Relaxed structures: Pm-3m LaPb3(110) on Fm-3m Co2MnSi(110)

2 cells of LaPb3(110) on 3 of Co2MnSi(110), with [1-10] along [1-1-2]; the film is strained by −1.9% and −1.9% in the plane and +2.5% along its normal. The learned potential PET-MAD placed the film on the substrate, for up to three pairs of terminations. DFT then relaxed up to 6 Å on each side of the interface, with the rest of the substrate held and the rest of the film rigid, and the same atoms of each slab alone.

The interface (36 Co, 8 La, 18 Mn, 24 Pb and 18 Si atoms), relaxed in r2SCAN+rVV10:
104
Lattice="3.9407 5.573 0 -7.8814 5.573 0 0 0 38.4" pbc="T T F"
Co 0 1.393 6.908
Mn -1.97 2.787 6.908
Mn 1.97 2.787 6.908
Co -3.941 4.18 6.908
Co 0 4.18 6.908
Si -5.911 5.573 6.908
Si -1.97 5.573 6.908
Si 1.97 5.573 6.908
Co -3.941 6.966 6.908
Co 0 6.966 6.908
Mn -1.97 8.36 6.908
Co -3.941 9.753 6.908
Mn 0 0 8.878
Co -1.97 1.393 8.878
Si -3.941 2.786 8.878
Si 0 2.787 8.878
Co -5.911 4.18 8.878
Co -1.97 4.18 8.878
Co 1.97 4.18 8.878
Mn -3.941 5.573 8.878
Mn 0 5.573 8.878
Co -5.911 6.966 8.878
Co -1.97 6.966 8.878
Si -3.941 8.36 8.878
Co 0 1.393 10.848
Mn -1.97 2.787 10.848
Mn 1.97 2.787 10.848
Co -3.941 4.18 10.848
Co 0 4.18 10.848
Si -5.911 5.573 10.848
Si -1.97 5.573 10.848
Si 1.97 5.573 10.848
Co -3.941 6.966 10.848
Co 0 6.966 10.848
Mn -1.97 8.36 10.848
Co -3.941 9.753 10.848
Si -3.939 2.785 12.819
Si -0.001 2.79 12.806
Co -1.97 4.182 12.822
Co 1.973 4.193 12.812
Mn -3.942 5.574 12.8
Mn 0.001 5.578 12.812
Co -5.914 6.967 12.818
Co -1.969 6.971 12.832
Co 1.972 6.953 12.816
Si -3.938 8.358 12.815
Co -1.967 9.746 12.832
Mn -3.935 11.14 12.809
Co -0.004 1.384 14.766
Mn -1.976 2.754 14.762
Mn 1.969 2.818 14.751
Co -3.945 4.209 14.771
Co 0 4.194 14.774
Si -5.921 5.552 14.806
Si -1.968 5.595 14.807
Co -3.944 6.941 14.768
Co 0.001 6.951 14.806
Mn -1.974 8.361 14.832
Co -3.949 9.762 14.794
Si 1.966 5.574 14.857
Si -3.942 2.853 16.641
Si -0.013 2.793 16.664
Co -1.973 4.133 16.661
Co -5.929 7.025 16.652
Si -3.942 8.287 16.653
Mn -0.017 0.042 16.769
Co 1.998 4.083 16.845
Mn 0.017 5.519 16.812
Mn -3.962 5.585 16.844
Co -2 1.481 16.874
Co -1.948 7.005 16.868
Co -2.008 9.701 16.888
La -2.074 4.191 19.235
La -6.072 7.039 19.233
Pb -0.103 6.988 19.169
Pb -4.204 9.882 19.166
Pb -5.101 4.198 20.763
Pb -3.09 7.055 20.796
Pb -1.141 1.438 20.913
Pb 0.833 4.258 20.933
Pb -2.162 4.278 22.649
Pb -6.031 7.006 22.651
La -0.161 7.054 22.669
La -4.086 9.808 22.658
Pb -1.141 1.462 24.404
Pb -5.082 4.248 24.404
Pb 0.829 4.249 24.404
Pb -3.112 7.035 24.404
La -2.127 4.248 26.187
La -6.067 7.035 26.187
Pb -0.156 7.035 26.187
Pb -4.097 9.822 26.187
Pb -1.125 1.483 27.965
Pb 0.821 4.236 27.964
Pb -5.065 4.269 27.965
Pb -3.119 7.022 27.964
La -0.158 7.036 29.586
La -4.099 9.822 29.586
Pb -2.121 4.25 29.957
Pb -6.061 7.036 29.957
Pb -1.088 1.527 31.444
Pb -5.029 4.314 31.444
Pb 0.785 4.188 31.464
Pb -3.155 6.974 31.464

The strained slab of Pm-3m LaPb3(110) alone (8 La and 24 Pb atoms), relaxed in r2SCAN+rVV10:
32
Lattice="3.9407 5.573 0 -7.8814 5.573 0 0 0 25.6" pbc="T T F"
Pb -0.248 7.054 6.573
Pb -4.191 9.842 6.572
La -2.219 4.269 7.031
La -6.159 7.055 7.031
Pb -1.298 1.39 8.354
Pb -5.239 4.176 8.355
Pb 0.804 4.363 8.351
Pb -3.138 7.149 8.352
La -0.247 7.054 10.235
La -4.189 9.841 10.235
Pb -2.219 4.269 10.29
Pb -6.159 7.054 10.29
Pb -1.233 1.482 11.986
Pb -5.174 4.269 11.986
Pb 0.737 4.269 11.986
Pb -3.203 7.055 11.986
La -2.218 4.269 13.77
La -6.159 7.055 13.77
Pb -0.248 7.055 13.77
Pb -4.189 9.842 13.77
Pb -1.216 1.503 15.547
Pb -5.157 4.29 15.547
Pb 0.73 4.256 15.546
Pb -3.211 7.043 15.546
La -0.25 7.056 17.168
La -4.19 9.843 17.168
Pb -2.212 4.27 17.54
Pb -6.153 7.057 17.54
Pb -1.18 1.547 19.026
Pb 0.694 4.208 19.047
Pb -5.121 4.334 19.026
Pb -3.247 6.995 19.047

The interface (36 Co, 8 La, 18 Mn, 24 Pb and 18 Si atoms), relaxed in r2SCAN+rVV10:
104
Lattice="3.9407 5.573 0 -7.8814 5.573 0 0 0 38.4" pbc="T T F"
Co 0 1.393 6.574
Mn -1.97 2.787 6.574
Mn 1.97 2.787 6.574
Co -3.941 4.18 6.574
Co 0 4.18 6.574
Si -5.911 5.573 6.574
Si -1.97 5.573 6.574
Si 1.97 5.573 6.574
Co -3.941 6.966 6.574
Co 0 6.966 6.574
Mn -1.97 8.36 6.574
Co -3.941 9.753 6.574
Mn 0 0 8.544
Co -1.97 1.393 8.544
Si -3.941 2.786 8.544
Si 0 2.787 8.544
Co -5.911 4.18 8.544
Co -1.97 4.18 8.544
Co 1.97 4.18 8.544
Mn -3.941 5.573 8.544
Mn 0 5.573 8.544
Co -5.911 6.966 8.544
Co -1.97 6.966 8.544
Si -3.941 8.36 8.544
Co 0 1.393 10.514
Mn -1.97 2.787 10.514
Mn 1.97 2.787 10.514
Co -3.941 4.18 10.514
Co 0 4.18 10.514
Si -5.911 5.573 10.514
Si -1.97 5.573 10.514
Si 1.97 5.573 10.514
Co -3.941 6.966 10.514
Co 0 6.966 10.514
Mn -1.97 8.36 10.514
Co -3.941 9.753 10.514
Si 0.004 2.792 12.48
Co -5.906 4.18 12.489
Co -1.966 4.185 12.485
Co 1.976 4.184 12.489
Mn -7.878 5.576 12.46
Mn -3.938 5.572 12.473
Mn 0.003 5.572 12.472
Co -5.909 6.963 12.489
Co -1.97 6.955 12.488
Co 1.971 6.962 12.483
Si -3.938 8.355 12.481
Si 0.001 8.357 12.482
Co 0.003 1.375 14.429
Mn -1.971 2.787 14.433
Co -3.943 4.2 14.445
Mn -1.972 8.338 14.441
Co -3.941 9.799 14.426
Co 0.002 4.217 14.453
Si -5.906 5.574 14.499
Si -1.968 5.564 14.521
Si 1.967 5.583 14.508
Co -3.939 6.92 14.463
Co -0.001 6.928 14.454
Mn -5.907 8.362 14.451
Si 0.016 2.788 16.242
Si -0.004 8.347 16.25
Si -3.943 8.4 16.193
Co -1.978 9.657 16.434
Mn 0.01 0.05 16.485
Co -1.969 1.5 16.476
Co -1.958 4.075 16.462
Co 1.976 4.126 16.48
Co -5.885 7.048 16.503
Co -1.986 7.027 16.509
Mn -3.941 5.51 16.56
Mn 0.013 5.585 16.579
Pb -6.202 5.303 18.736
Pb -1.86 5.342 18.806
Pb 2.14 5.666 18.757
Pb -3.94 7.657 18.854
La 0.422 2.788 19.165
La -0.159 8.332 19.194
Pb 0.261 5.885 21.504
Pb -1.803 3.301 21.741
Pb -5.722 6.187 21.74
Pb -3.761 9.049 21.718
Pb -0.813 8.899 23.164
Pb -0.822 0.588 23.257
La 1.149 3.378 23.584
La -2.771 6.119 23.555
Pb -1.782 3.362 25.207
Pb -5.722 6.148 25.207
Pb 0.189 6.148 25.207
Pb -3.752 8.935 25.207
Pb 1.186 3.373 26.912
Pb -2.755 6.16 26.912
La -0.786 0.596 26.952
La -4.727 3.383 26.952
Pb 0.178 6.135 28.682
Pb -3.763 8.921 28.682
Pb -1.875 3.226 28.792
Pb -5.816 6.012 28.792
La 1.19 3.389 30.284
La -2.75 6.176 30.284
Pb -0.798 0.583 30.899
Pb -4.739 3.37 30.899
Pb -1.741 3.429 31.957
Pb -5.682 6.215 31.957

The strained slab of Pm-3m LaPb3(110) alone (8 La and 24 Pb atoms), relaxed in r2SCAN+rVV10:
32
Lattice="3.9407 5.573 0 -7.8814 5.573 0 0 0 26.88" pbc="T T F"
Pb -0.155 5.839 6.709
Pb -4.096 8.626 6.709
Pb 0.821 3.04 7.624
Pb -3.12 5.827 7.623
La 2.869 5.934 8.35
La -1.072 8.721 8.35
Pb -0.166 5.82 9.871
Pb -4.107 8.607 9.871
Pb -2.064 3.136 9.971
Pb -6.005 5.922 9.971
La 0.921 3.176 11.691
Pb 2.88 5.947 11.722
La -3.02 5.963 11.691
Pb -1.061 8.734 11.722
Pb -2.059 3.143 13.445
Pb -6 5.93 13.445
Pb -0.089 5.93 13.445
Pb -4.029 8.716 13.445
Pb 0.908 3.155 15.149
Pb -3.032 5.941 15.149
La 2.877 5.951 15.19
La -1.063 8.737 15.19
Pb -0.099 5.916 16.919
Pb -4.04 8.702 16.919
Pb -2.153 3.007 17.029
Pb -6.093 5.794 17.029
La 0.913 3.171 18.521
La -3.028 5.957 18.521
Pb 2.865 5.938 19.136
Pb -1.075 8.725 19.136
Pb -2.018 3.21 20.194
Pb -5.959 5.997 20.194

The interface (36 Co, 8 La, 18 Mn, 24 Pb and 18 Si atoms), relaxed in r2SCAN+rVV10:
104
Lattice="3.9407 5.573 0 -7.8814 5.573 0 0 0 38.4" pbc="T T F"
Co 0 1.393 6.843
Mn -1.97 2.787 6.843
Mn 1.97 2.787 6.843
Co -3.941 4.18 6.843
Co 0 4.18 6.843
Si -5.911 5.573 6.843
Si -1.97 5.573 6.843
Si 1.97 5.573 6.843
Co -3.941 6.966 6.843
Co 0 6.966 6.843
Mn -1.97 8.36 6.843
Co -3.941 9.753 6.843
Mn 0 0 8.813
Co -1.97 1.393 8.813
Si -3.941 2.786 8.813
Si 0 2.787 8.813
Co -5.911 4.18 8.813
Co -1.97 4.18 8.813
Co 1.97 4.18 8.813
Mn -3.941 5.573 8.813
Mn 0 5.573 8.813
Co -5.911 6.966 8.813
Co -1.97 6.966 8.813
Si -3.941 8.36 8.813
Co 0 1.393 10.784
Mn -1.97 2.787 10.784
Mn 1.97 2.787 10.784
Co -3.941 4.18 10.784
Co 0 4.18 10.784
Si -5.911 5.573 10.784
Si -1.97 5.573 10.784
Si 1.97 5.573 10.784
Co -3.941 6.966 10.784
Co 0 6.966 10.784
Mn -1.97 8.36 10.784
Co -3.941 9.753 10.784
Si -3.938 2.786 12.749
Mn -3.941 5.573 12.742
Mn 0 5.575 12.742
Si -3.944 8.359 12.749
Mn -3.94 11.143 12.742
Si 0 2.787 12.754
Co -5.909 4.181 12.752
Co -1.967 4.188 12.753
Co 1.969 4.186 12.757
Co -5.914 6.958 12.753
Co -1.973 6.963 12.751
Co 1.972 6.96 12.757
Co 0 1.36 14.717
Mn -1.971 2.795 14.703
Co -3.942 4.199 14.715
Co 0 4.213 14.72
Co -3.941 6.946 14.716
Co 0.003 6.942 14.718
Mn -5.911 8.353 14.705
Mn -1.971 8.358 14.694
Co -3.943 9.775 14.717
Si -5.91 5.571 14.763
Si -1.972 5.574 14.764
Si 1.97 5.573 14.771
Si -0.002 2.784 16.532
Si -0.005 8.344 16.575
Si -3.935 8.374 16.578
Co -1.969 1.485 16.699
Co -1.97 4.116 16.693
Co 1.969 4.087 16.705
Co -5.91 7.031 16.692
Co -1.967 7.026 16.668
Co -1.975 9.69 16.663
Mn -3.943 5.571 16.762
Mn 0.005 5.597 16.812
Mn -3.943 11.122 16.805
Pb -4.967 4.263 19.12
Pb -2.934 6.833 19.124
Pb -0.995 1.367 19.167
Pb 0.943 4.131 19.171
Pb -2.005 4.112 20.622
Pb -5.908 6.979 20.618
La -0.04 6.937 20.956
La -3.931 9.732 20.953
Pb -0.991 1.373 22.667
Pb 0.962 4.144 22.667
Pb -4.943 4.157 22.686
Pb -2.973 6.933 22.685
La -1.987 4.15 24.392
La -5.928 6.937 24.392
Pb -0.017 6.937 24.392
Pb -3.957 9.723 24.392
Pb -1.002 1.364 26.175
Pb -4.942 4.15 26.175
Pb 0.969 4.15 26.175
Pb -2.972 6.937 26.175
Pb -1.986 4.144 27.795
Pb -5.926 6.93 27.795
La -0.023 6.935 27.916
La -3.964 9.721 27.916
Pb -1.082 1.25 29.82
Pb -5.023 4.037 29.82
Pb 1.045 4.258 29.823
Pb -2.896 7.045 29.823
La -1.991 4.151 31.06
La -5.931 6.937 31.06
Pb -0.009 6.932 31.612
Pb -3.95 9.719 31.612

The strained slab of Pm-3m LaPb3(110) alone (8 La and 24 Pb atoms), relaxed in r2SCAN+rVV10:
32
Lattice="3.9407 5.573 0 -7.8814 5.573 0 0 0 25.6" pbc="T T F"
Pb -0.951 1.433 6.628
Pb 0.894 4.037 6.634
Pb -4.897 4.212 6.632
Pb -3.04 6.833 6.643
Pb -2 4.127 8.083
Pb -5.94 6.913 8.083
La -0.02 6.91 8.423
La -3.975 9.705 8.423
Pb -1.011 1.343 10.063
Pb -4.955 4.127 10.061
Pb 0.951 4.12 10.065
Pb -2.987 6.909 10.063
La -2.001 4.124 11.833
La -5.942 6.91 11.833
Pb -0.031 6.91 11.833
Pb -3.971 9.697 11.833
Pb -1.016 1.337 13.616
Pb -4.956 4.124 13.616
Pb 0.955 4.124 13.616
Pb -2.986 6.91 13.616
Pb -2 4.118 15.236
Pb -5.94 6.904 15.236
La -0.038 6.908 15.357
La -3.978 9.695 15.357
Pb -1.096 1.224 17.261
Pb -5.037 4.01 17.261
Pb 1.031 4.232 17.265
Pb -2.91 7.018 17.265
La -2.005 4.124 18.501
La -5.946 6.911 18.501
Pb -0.023 6.906 19.053
Pb -3.964 9.692 19.053
